Relaxed point defects in TeSe4 (Cc)

Each is one defect in a periodic cell, named by the atoms that it adds and removes. Nearby atoms may have rearranged, and its site needn't be the most stable one. Unless it was free, the lattice is the bulk crystal's, which may come from another functional.

Nb in place of one Te atom (NbSe40Te9, charge -1), loosely relaxed in r2SCAN+rVV10:
50
Lattice="4.6217 0 -9.0638 10.2536 0 8.7664 7.4376 -12.0544 -0.1487" pbc="T T T"
Se 9.423 -6.772 -8.399
Se 11.937 -9.629 -7.34
Se 9.108 -6.309 -6.157
Te 9.715 -8.388 -4.443
Te 9.598 -3.405 -4.429
Se 14.717 -9.436 -4.134
Se 7.187 -2.854 -3.98
Se 7.355 -7.605 -3.854
Se 11.296 -11.537 -3.655
Se 11.348 -6.678 -3.174
Se 10.917 -1.521 -3.061
Se 9.703 -5.282 -2.274
Se 9.164 -0.213 -2.314
Se 13.987 -10.479 -2.192
Se 10.042 -10.197 -2.11
Se 14.415 -5.989 -2.116
Se 6.639 -8.414 -1.762
Se 6.976 -4.059 -1.83
Se 20.197 -11.345 -0.506
Nb 7.8 -10.639 -0.539
Te 14.856 -3.725 -0.331
Te 7.062 -1.756 -0.154
Te 14.913 -8.746 -0.135
Te 7.31 -6.245 0.239
Se 12.549 -4.711 0.288
Se 12.361 -9.128 0.406
Se 1.561 -0.655 0.516
Se 9.442 -9.034 0.571
Se 4.908 -2.908 0.61
Se 16.542 -5.337 0.982
Se 15.976 -10.682 1.28
Se 8.962 -3.032 1.276
Se 19.668 -10.521 1.647
Se 14.91 -1.83 1.594
Se 14.13 -12.034 1.8
Se 15.143 -6.884 1.957
Se 7.621 -4.558 2.34
Se 11.998 -3.862 2.372
Se 4.223 -1.723 2.487
Se 12.305 -8.445 2.628
Te 12.369 -0.702 3.746
Se 17.635 -11.449 4.114
Te 12.308 -10.657 4.375
Te 12.831 -5.728 4.412
Se 10.262 -5.425 4.751
Se 14.227 -9.22 5.657
Se 13.613 -3.68 5.908
Se 11.759 -2.3 5.897
Se 9.615 -0.166 6.403
Se 13 -7.5 6.559

Ta in place of one Se atom (Se39TaTe10, charge +1), loosely relaxed in r2SCAN+rVV10:
50
Lattice="4.6217 0 -9.0638 10.2536 0 8.7664 7.4376 -12.0544 -0.1487" pbc="T T T"
Se 11.864 -9.209 -6.816
Se 8.802 -5.388 -6.775
Se 5.61 -0.56 -6.655
Te 9.326 -7.529 -5.151
Ta 11.512 -10.979 -4.883
Te 10.093 -3.106 -4.462
Se 7.608 -2.381 -4.204
Se 13.804 -10.251 -3.989
Se 7.18 -7.159 -3.707
Se 11.248 -6.41 -3.702
Se 9.968 -9.807 -3.506
Se 17.274 -11.628 -3.315
Se 4.5 -4.319 -3.156
Se 5.364 -0.141 -2.936
Se 10.98 -1.513 -2.556
Se 16.968 -7.392 -2.367
Se 9.985 -4.945 -2.439
Se 14.209 -5.841 -2.252
Se 6.855 -3.534 -2.293
Se 3.078 -2.698 -2.333
Se 7.687 -7.918 -1.556
Te 13.285 -8.775 -1.006
Se 15.666 -9.786 -0.645
Te 7.58 -1.329 -0.275
Se 11.689 -10.671 -0.162
Te 7.516 -11.208 0.083
Se 12.425 -4.593 0.066
Te 14.956 -4.374 0.089
Se 19.978 -11.837 0.167
Te 7.734 -5.911 0.334
Se 5.129 -6.374 0.414
Se 5.35 -2.107 0.766
Se 15.42 -11.27 1.108
Se 9.306 -2.737 1.263
Se 13.284 -7.656 1.49
Se 15.334 -6.642 1.519
Se 9.487 -8.348 1.869
Se 11.101 -10.112 2.053
Se 14.347 -2.382 2.18
Se 19.549 -10.868 2.287
Se 11.924 -4.055 2.283
Se 7.872 -4.083 2.45
Se 5.185 -0.964 2.785
Te 12.632 -1.263 4.257
Te 12.629 -6.042 4.426
Te 14.205 -10.017 4.543
Se 10.254 -5.062 4.723
Se 10.257 -0.457 5.285
Se 14.522 -8.33 6.434
Se 10.134 -1.319 7.405

Ta in place of one Se atom (Se39TaTe10, charge -1), loosely relaxed in r2SCAN+rVV10:
50
Lattice="4.6217 0 -9.0638 10.2536 0 8.7664 7.4376 -12.0544 -0.1487" pbc="T T T"
Se 12.212 -9.281 -7.49
Se 5.883 -1.264 -7.291
Se 8.697 -6.296 -6.86
Se 12.94 -10.406 -5.14
Te 9.349 -3.06 -4.7
Te 10.034 -8.193 -4.548
Se 7.455 -8.035 -4.044
Se 7.277 -1.758 -3.848
Ta 10.905 -10.805 -3.7
Te 16.685 -10.718 -3.56
Se 11.305 -1.973 -3.226
Se 4.372 -4.002 -3.033
Se 13.175 -11.297 -2.776
Se 10.72 -6.297 -2.837
Se 8.778 -4.973 -2.754
Se 14.447 -6.039 -2.435
Se 6.493 -3.102 -2.058
Se 7.128 -8.482 -1.807
Se 10.173 -0.508 -1.847
Se 10.315 -10.311 -1.342
Te 15.945 -8.373 -0.556
Te 14.474 -3.831 -0.581
Te 7.264 -6.157 -0.16
Se 12.069 -4.787 -0.151
Te 7.639 -11.56 -0.053
Se 12.259 -9.639 -0.137
Te 7.06 -0.882 0.114
Se 4.872 -7.171 0.18
Se 20.126 -11.646 0.306
Se 4.66 -1.546 0.761
Se 16.792 -10.289 0.926
Se 17.108 -4.999 1.246
Se 8.577 -2.881 1.217
Se 15.397 -6.664 1.281
Se 9.46 -7.916 1.365
Se 14.871 -11.285 1.936
Se 11.185 -9.597 1.94
Se 11.443 -3.863 1.884
Se 6.965 -4.331 1.979
Se 14.201 -2.493 1.96
Se 19.609 -11.105 2.751
Se 4.632 -0.508 2.881
Te 12.802 -5.775 3.766
Se 10.27 -5.493 4.445
Te 12.676 -1.304 4.54
Se 14.116 -9.407 4.792
Se 18.579 -11.374 5.208
Se 13.877 -7.242 5.661
Se 12.857 -2.859 6.748
Se 9.689 -1.82 7.015

Zr in place of one Se atom (Se39Te10Zr), relaxed in r2SCAN+rVV10:
50
Lattice="4.6217 0 -9.0638 10.2536 0 8.7664 7.4376 -12.0544 -0.1487" pbc="T T T"
Se 9.768 -7.561 -8.687
Se 6.071 -0.781 -7.568
Se 8.922 -6.456 -6.844
Se 9.763 -10.648 -6.39
Se 14.594 -9.383 -5.41
Te 9.876 -3.451 -4.869
Te 9.496 -7.971 -4.762
Se 7.626 -2.433 -4.212
Te 2.544 -0.512 -4.246
Se 7.059 -7.463 -4.035
Se 11.774 -1.958 -3.724
Se 11.315 -6.602 -3.325
Se 13.656 -11.718 -2.99
Se 4.303 -2.842 -2.672
Se 10.404 -0.472 -2.607
Se 16.507 -7.42 -2.48
Se 9.754 -5.015 -2.5
Se 13.808 -5.773 -2.248
Se 7.315 -3.471 -2.152
Se 7.279 -8.472 -1.95
Te 14.051 -9.519 -1.519
Zr 4.072 -0.379 -1.526
Se 10.052 -10.506 -0.679
Te 7.586 -1.401 -0.35
Te 7.389 -6.276 -0.286
Te 14.493 -3.802 -0.124
Te 7.36 -11.204 -0.032
Se 12.598 -10.639 0.244
Se 16.84 -11.32 0.322
Se 4.821 -2.299 0.286
Se 19.7 -11.94 0.432
Se 11.949 -4.097 0.363
Se 13.754 -7.455 0.676
Se 9.53 -7.158 1.015
Se 15.346 -5.908 1.218
Se 8.802 -3.197 1.228
Se 14.947 -11.684 1.627
Se 7.07 -4.569 1.913
Se 14.885 -2.352 2.108
Se 8.135 -8.636 2.263
Se 4.749 -1.32 2.452
Se 11.907 -3.609 2.621
Se 11.685 -8.075 2.687
Te 12.214 -5.867 4.366
Te 12.953 -10.555 4.636
Se 17.85 -11.489 4.73
Se 9.924 -4.792 4.812
Se 13.863 -8.606 6.028
Se 12.327 -2.193 6.693
Se 9.618 -0.596 6.701
